Relaxed crystal structures

FeCr2Se4 (C2/m), relaxed in r2SCAN:
{"group": "I2/m", "cell": {"a": 6.291, "b": 3.65, "c": 11.843, "beta": 90.58}, "sites": [["Fe", "2a", 0, 0, 0], ["Cr", "4i", 0.9811, 0, 0.2563], ["Se", "4i", 0.3386, 0, 0.3643], ["Se", "4i", 0.332, 0, 0.8772]]}

Cs2Mn2CrSe4 (Ibam), relaxed in r2SCAN:
{"group": "Ibam", "cell": {"a": 6.191, "b": 12.24, "c": 14.163}, "sites": [["Cs", "8j", 0.2357, 0.3786, 0], ["Cr", "4a", 0, 0, 0.25], ["Mn", "8g", 0, 0.2561, 0.25], ["Se", "16k", 0.2362, 0.1295, 0.1562]]}

Cs2Mn2CrSe4 (Ibam), relaxed in HSE06:
{"group": "Ibam", "cell": {"a": 6.311, "b": 12.35, "c": 14.298}, "sites": [["Cs", "8j", 0.2351, 0.3786, 0], ["Cr", "4a", 0, 0, 0.25], ["Mn", "8g", 0, 0.26, 0.25], ["Se", "16k", 0.2313, 0.1307, 0.1556]]}

CsMnCrSe2 (I-4m2), relaxed in r2SCAN:
{"group": "I-4m2", "cell": {"a": 4.218, "c": 14.916}, "sites": [["Cs", "2a", 0, 0, 0], ["Cr", "2c", 0, 0.5, 0.25], ["Mn", "2d", 0, 0.5, 0.75], ["Se", "4e", 0, 0, 0.3488]]}

KMnCrSe2 (I-4m2), relaxed in r2SCAN:
{"group": "I-4m2", "cell": {"a": 4.125, "c": 13.99}, "sites": [["K", "2a", 0, 0, 0], ["Cr", "2c", 0, 0.5, 0.25], ["Mn", "2d", 0, 0.5, 0.75], ["Se", "4e", 0, 0, 0.3591]]}

CsCoCrSe2 (I-4m2), relaxed in r2SCAN:
{"group": "I-4m2", "cell": {"a": 4.071, "c": 15.038}, "sites": [["Cs", "2a", 0, 0, 0], ["Cr", "2c", 0, 0.5, 0.25], ["Co", "2d", 0, 0.5, 0.75], ["Se", "4e", 0, 0, 0.3469]]}

LiMnCrSe2 (P-4m2), relaxed in r2SCAN:
{"group": "P-4m2", "cell": {"a": 4.147, "c": 6.212}, "sites": [["Cr", "1a", 0, 0, 0], ["Mn", "1b", 0.5, 0.5, 0], ["Li", "1d", 0, 0, 0.5], ["Se", "2g", 0, 0.5, 0.2428]]}

KMnCrSe2 (Cccm), relaxed in r2SCAN:
{"group": "Cccm", "cell": {"a": 5.765, "b": 13.973, "c": 5.908}, "sites": [["Cr", "4a", 0, 0, 0.25], ["Mn", "4b", 0, 0.5, 0.25], ["K", "4f", 0.25, 0.75, 0], ["Se", "8l", 0.2583, 0.109, 0]]}

KMnCrSe2 (I-4m2), relaxed in HSE06:
{"group": "I-4m2", "cell": {"a": 4.191, "c": 14.072}, "sites": [["K", "2a", 0, 0, 0], ["Cr", "2c", 0, 0.5, 0.25], ["Mn", "2d", 0, 0.5, 0.75], ["Se", "4e", 0, 0, 0.3588]]}

KMnCrSe2 (P3m1), relaxed in r2SCAN:
{"group": "P3m1", "cell": {"a": 4.24, "c": 7.866}, "sites": [["K", "1a", 0, 0, 0], ["Se", "1b", "1/3", "2/3", 0.2867], ["Cr", "1b", "1/3", "2/3", 0.608], ["Se", "1c", "2/3", "1/3", 0.7242], ["Mn", "1c", "2/3", "1/3", 0.4082]]}

KMnCrSe2 (P42/mmc), relaxed in r2SCAN:
{"group": "P4_2/mmc", "cell": {"a": 4.123, "c": 14.007}, "sites": [["K", "2c", 0, 0.5, 0], ["Cr", "2e", 0, 0, 0.25], ["Mn", "2f", 0.5, 0.5, 0.25], ["Se", "4i", 0, 0.5, 0.359]]}
